Relaxed structures: amorphous Fe37Co34B17W12

A learned potential made each cell by melting and quenching, and DFT then relaxed it at 0 K.

A cell of the glass, with its volume free (B17Co33Fe36W12), relaxed in r2SCAN:
98
Lattice="10.2353 0 0 0 10.2353 0 0 0 10.2353" pbc="T T T"
W 2.839 3.661 0.149
Co 4.947 0.077 0.172
B 6.428 5.572 0.216
Fe 0.892 5.941 0.316
Fe 8.936 0.317 0.36
Co 9.33 7.941 0.385
Fe 8.744 5.462 0.514
Fe 2.916 9.074 0.456
Fe 0.829 1.762 0.573
Co 7.113 9.176 0.596
W 5.182 7.627 0.654
B 1.116 7.978 0.802
Fe 4.836 2.309 1.435
W 6.975 3.798 1.5
W 4.673 5.139 1.59
Fe 2.925 0.904 1.745
Fe 0.469 3.943 1.685
B 2.371 5.161 1.774
Co 6.761 0.921 1.965
Co 7.23 6.76 1.991
Fe 9.007 1.882 2.312
W 2.826 7.352 2.297
W 0.838 9.555 2.375
W 10.018 6.954 2.55
Fe 8.284 9.072 2.533
B 0.979 1.764 2.611
Co 2.781 3.27 2.698
W 5.006 9.376 2.653
B 5.133 7.026 2.9
Co 8.805 4.624 3.013
B 4.953 3.63 3.288
Co 1.289 5.346 3.531
B 2.836 9.355 3.553
Co 4.656 1.648 3.683
Co 6.868 2.754 3.702
Fe 3.606 5.412 3.901
Co 2.318 1.117 3.998
Co 9.914 0.655 4.125
W 6.211 5.373 4.054
Fe 7.241 0.34 4.184
W 0.421 3.163 4.243
B 8.643 2.191 4.432
Fe 6.576 8.144 4.407
Co 8.346 6.555 4.534
Fe 1.528 7.642 4.453
Fe 9.419 8.574 4.517
Fe 4.07 7.584 4.674
Fe 2.925 3.564 5.133
Fe 4.56 9.815 5.168
Co 8.167 4.111 5.254
B 5.717 1.379 5.392
Fe 1.306 9.829 5.448
Fe 5.373 3.454 5.616
Co 10.152 5.422 5.553
B 1.529 1.831 5.657
Fe 3.667 1.542 6.012
Co 7.479 2.057 6.08
Fe 2.199 6.009 6.082
Co 9.795 1.955 6.278
Co 4.477 5.502 6.377
Fe 6.646 10.03 6.398
Fe 9.078 10.026 6.403
Fe 0.227 7.677 6.574
Fe 7.987 7.8 6.644
Fe 2.833 8.504 6.709
Fe 6.988 5.551 6.773
W 5.453 7.797 6.847
Co 1.311 3.471 6.895
Co 1.85 0.932 7.413
Co 9.145 3.898 7.381
B 0.709 5.399 7.497
B 5.444 4.179 7.643
B 0.891 9.373 7.628
Fe 5.842 2.079 7.674
Co 4.332 0.169 7.791
B 3.487 6.714 7.797
Co 3.627 2.91 7.934
Co 8.078 1.219 8.191
Co 2.528 5.046 8.286
Co 9.319 6.265 8.309
Fe 9.132 9.022 8.527
Co 0.007 1.601 8.613
B 2.498 9.53 8.555
Fe 6.564 9.63 8.648
B 1.765 2.635 8.728
Fe 1.461 7.493 8.677
Co 5.079 5.865 8.77
Co 4.132 8.296 8.818
Fe 7.406 4.338 8.851
Fe 0.366 4.116 9.219
W 7.226 7.171 9.189
B 4.597 1.87 9.49
Co 2.817 1.084 9.596
Co 5.27 3.696 9.655
Co 0.831 9.702 9.789
Fe 6.747 1.69 10.014
Fe 8.861 2.845 10.17
Co 3.089 6.422 10.157

A cell of the glass, with its volume free (B17Co35Fe38W12), relaxed in r2SCAN:
102
Lattice="10.3982 0 0 0 10.3982 0 0 0 10.3982" pbc="T T T"
Co 0.504 1.787 0.092
Co 8.463 7.672 0.066
Fe 5.772 4.268 0.205
Co 5.33 6.582 0.234
Co 5.663 0.234 0.356
Fe 0.177 9.916 0.388
Fe 7.913 10.025 0.395
B 9.723 5.912 0.536
Co 2.947 6.884 0.702
B 2.051 3.349 1.024
W 4.217 2.464 1.072
Fe 0.496 7.598 1.198
Co 4.351 8.692 1.224
Co 8.755 1.614 1.256
Fe 8.716 4.12 1.422
Fe 1.141 5.246 1.434
Fe 3.789 4.974 1.704
Fe 2.134 1.348 1.917
B 0.121 0.904 2.118
W 6.718 8.269 2.119
Fe 2.217 9.189 2.058
Co 6.652 2.638 2.223
Co 0.238 3.036 2.182
B 4.825 6.865 2.227
W 6.478 5.308 2.336
Fe 9.408 9.389 2.312
W 8.761 6.594 2.495
Fe 7.216 0.325 2.634
W 4.611 0.427 2.746
Fe 2.209 6.667 3.037
Fe 2.306 3.833 3.321
Co 4.572 3.183 3.417
B 1.015 1.789 3.563
Fe 4.189 8.236 3.639
Co 9.22 1.331 3.672
Co 0.912 10.204 3.724
Fe 8.49 3.684 3.762
Fe 0.217 5.107 3.785
Fe 4.197 5.76 3.921
Co 0.192 7.679 3.961
B 2.087 8.462 4.079
B 0.098 3.078 4.249
Fe 6.343 7.091 4.377
Fe 2.947 1.717 4.525
W 8.366 8.874 4.474
W 6.624 1.726 4.63
Co 6.018 9.564 4.558
W 6.197 4.428 4.829
B 2.21 5.433 4.8
B 9.75 0.073 5.081
Co 3.238 9.771 5.054
Fe 8.59 6.069 5.153
B 4.731 2.71 5.413
Co 0.544 1.53 5.564
Co 1.536 3.708 5.741
Co 3.769 4.446 5.74
Co 2.902 7.229 5.691
Fe 1.035 9.126 5.823
B 7.759 3.356 5.878
Co 9.645 3.897 5.941
Co 0.595 6.108 5.875
Co 4.667 0.796 6.02
B 9.691 7.693 6.053
Co 8.674 1.566 6.209
Fe 5.178 6.224 6.368
Co 7.372 7.81 6.498
Fe 6.914 0.088 6.635
W 5.016 8.619 6.703
Co 2.236 0.901 6.92
W 9.286 9.639 7.047
Fe 6.136 2.612 7.097
Fe 7.333 5.143 7.107
Fe 3.497 2.75 7.234
Fe 1.051 7.58 7.627
Co 2.882 9.247 7.631
Fe 2.048 4.946 7.708
Fe 0.428 2.499 7.8
Co 10.041 5.1 7.847
Fe 8.368 3.123 7.989
Fe 8.983 7.195 8.147
Co 4.796 4.859 8.179
Fe 5.036 0.454 8.28
Fe 3.479 6.842 8.486
Fe 6.333 6.989 8.55
Co 0.857 10.36 8.551
B 6.501 3.866 8.684
Co 7.089 9.279 8.651
Fe 9.068 1.008 9.007
Co 4.845 2.558 9.138
B 9.127 9.266 9.249
Fe 2.34 2.435 9.337
Co 4.651 8.712 9.258
B 0.103 8.263 9.417
Co 1.03 6.306 9.582
W 8.065 5.1 9.691
Co 2.082 8.536 9.78
Fe 0.367 4.086 9.911
Co 3.056 4.639 9.899
Fe 7.037 2.217 10.035
B 9.061 2.903 10.01
W 3.163 0.249 10.289
B 6.308 8.478 10.364

A cell of the glass, with its volume free (B17Co33Fe36W12), relaxed in r2SCAN:
98
Lattice="10.2505 0 0 0 10.2505 0 0 0 10.2505" pbc="T T T"
W 8.742 0.815 0.094
Co 1.875 2.155 0.169
W 2.707 4.362 0.191
Fe 9.224 6.25 0.152
Fe 4.652 8.848 0.418
Fe 4.413 1.315 0.474
Co 5.2 3.549 0.59
Fe 6.174 6.448 0.622
B 0.778 5.312 0.862
W 1.649 7.637 0.977
Co 0.843 10.206 1.032
Co 9.351 8.378 1.257
B 0.239 1.815 1.437
B 9.267 4.628 1.501
B 2.63 1.112 1.574
Fe 7.074 9.169 1.571
Fe 6.598 1.513 1.746
Co 8.796 2.699 1.841
Co 0.82 3.648 2.142
Fe 7.97 6.285 2.13
Co 3.917 7.293 2.082
Co 2.986 9.529 2.075
Co 4.693 5.082 2.249
Co 3.157 2.98 2.355
Fe 6.956 4.027 2.466
Fe 0.098 6.24 2.491
B 5.12 2.981 2.553
W 9.159 0.214 2.711
Fe 2.381 5.517 2.762
Co 6.094 7.559 2.861
Fe 4.338 0.928 3.048
B 1.178 9.529 2.967
B 0.056 8.202 3.066
Co 1.558 1.254 3.231
B 7.81 2.027 3.492
Co 8.324 8.175 3.618
Fe 9.117 4.608 3.684
Fe 2.113 7.755 3.736
Co 4.482 8.879 3.825
Fe 6.794 10.19 3.865
Fe 9.929 2.279 4.011
B 5.523 4.291 3.962
B 3.701 4.319 4.051
Fe 5.858 2.145 4.31
Co 4.6 6.379 4.338
Fe 6.957 5.91 4.4
Fe 1.526 3.848 4.538
Fe 0.122 6.606 4.778
Co 3.253 2.282 4.96
Co 7.439 3.639 4.991
W 0.03 9.446 4.984
W 2.581 10.038 4.956
Fe 2.714 5.891 5.417
Fe 8.269 1.191 5.461
B 8.661 7.735 5.513
W 6.243 8.242 5.484
Co 4.895 0.264 5.678
B 1.669 7.966 5.737
B 8.1 9.41 5.704
W 4.908 4.093 6.041
W 9.545 3.55 6.15
Fe 3.772 8.059 6.233
Co 0.548 1.409 6.269
Co 8.386 5.872 6.264
B 4.4 2.04 6.737
Co 6.394 1.991 6.702
Co 0.89 5.26 6.651
B 3.014 3.241 6.825
Fe 5.57 6.359 6.949
Fe 10.234 7.568 6.952
Fe 2.617 1.17 7.221
B 2.054 7.068 7.176
Co 7.868 8.007 7.342
Co 1.572 9.339 7.334
Co 7.109 4.137 7.405
Co 9.352 9.995 7.449
Co 7.054 10.223 7.597
Fe 3.208 5.221 7.772
Fe 4.621 0.115 8.131
W 8.714 2.175 8.126
Fe 1.288 3.301 8.1
Fe 9.351 4.849 8.283
B 9.237 7.037 8.568
Co 5.625 8.136 8.554
Co 3.761 2.762 8.742
Fe 7.301 6.154 8.69
Fe 3.129 8.046 8.693
Co 0.631 1.012 8.815
Co 5.265 4.782 8.873
Fe 6.117 2.235 8.987
W 1.165 6.144 9.045
Fe 0.223 8.78 9.299
Fe 7.888 8.455 9.625
Fe 2.601 10.166 9.72
Co 6.349 0.08 9.909
Co 10.138 3.502 10.087
Fe 3.951 6.417 10.14
W 7.618 4.008 10.161

A cell of the glass, with its volume free (B17Co35Fe38W12), relaxed in r2SCAN:
102
Lattice="10.3753 0 0 0 10.3753 0 0 0 10.3753" pbc="T T T"
Fe 6.459 8.065 0.092
Co 9.658 0.46 0.201
B 9.774 2.544 0.208
Co 1.417 9.845 0.171
Fe 9.329 8.453 0.258
Co 0.779 4.153 0.534
Fe 6.762 5.595 0.814
Fe 4.796 1.885 0.97
B 2.703 1.089 1.096
Co 2.666 6.025 1.11
B 2.62 8.275 1.12
Fe 9.755 5.934 1.159
Co 4.756 4.476 1.311
W 4.374 9.754 1.577
W 7.283 9.972 1.567
Co 2.737 3.347 1.782
Co 7.009 3.499 1.807
Co 4.966 7.084 1.801
Fe 0.771 1.677 1.898
B 6.454 1.575 2.045
Fe 8.601 1.734 2.006
Fe 0.652 7.732 1.974
W 7.913 7.388 2.206
Co 9.664 3.763 2.424
B 8.155 5.135 2.466
Co 1.922 9.814 2.46
Fe 9.834 9.92 2.469
Fe 3.167 1.364 3.083
W 1.345 5.316 3.068
Fe 2.979 7.703 3.059
Fe 6.165 5.553 3.204
Fe 5.166 3.002 3.26
Fe 3.806 5.332 3.339
Co 6.071 8.714 3.358
B 7.14 1.875 3.629
Fe 5.394 0.589 3.661
B 3.195 3.43 3.84
Co 9.49 6.039 3.765
Co 1.282 2.948 3.898
Fe 9.461 1.724 4.162
Co 0.694 8.343 4.189
Fe 8.704 8.674 4.199
W 7.734 3.838 4.393
B 9.985 3.994 4.422
Fe 1.233 0.482 4.472
Co 4.874 7.153 4.545
Fe 3.455 9.572 4.683
Fe 7.542 0.259 5.009
Fe 7.532 6.486 5
Co 2.378 6.897 5.079
Fe 5.212 4.406 5.291
Co 0.788 5.267 5.439
W 3.41 1.853 5.514
Co 6.068 2.07 5.532
Fe 2.803 4.3 5.73
Co 5.628 9.135 5.659
B 3.976 6.011 5.857
Co 9.902 10.27 5.959
Fe 9.872 7.278 6.145
W 0.617 2.592 6.19
Co 1.604 8.946 6.203
Fe 9.258 4.68 6.4
Fe 8.591 2.254 6.519
Co 7.884 8.6 6.475
Fe 5.918 6.689 6.685
Fe 3.795 7.9 6.873
B 8.264 0.221 7.148
W 6.92 4.214 7.084
B 8.053 6.296 7.106
B 6.603 10.079 7.267
W 4.427 0.239 7.395
Co 1.616 0.643 7.413
Co 4.766 2.846 7.424
B 1.066 4.574 7.357
Co 1.52 6.666 7.36
W 4.136 5.11 7.821
Co 2.396 2.885 7.86
Fe 6.799 1.622 7.964
Co 5.837 8.44 8.202
Fe 10.237 9.044 8.153
Co 2.353 9.022 8.349
Fe 9.729 1.171 8.355
Fe 8.149 7.79 8.542
B 8.226 3.027 8.603
Co 10.263 3.449 8.605
W 9.763 5.882 8.716
B 3.057 6.883 8.697
Co 6.71 5.995 8.868
B 5.013 1.802 9.14
Co 1.962 5.021 9.165
Fe 7.873 9.975 9.197
Co 3.311 0.669 9.577
Fe 6.054 3.723 9.56
Co 3.678 3.344 9.8
Co 5.645 10.343 9.784
Fe 1.452 2.058 9.926
W 1.242 7.39 9.887
Fe 3.942 8.459 9.862
Fe 4.598 6.134 9.995
Fe 7.421 1.801 10.303
Co 8.569 4.166 10.316
B 8.244 6.659 10.265
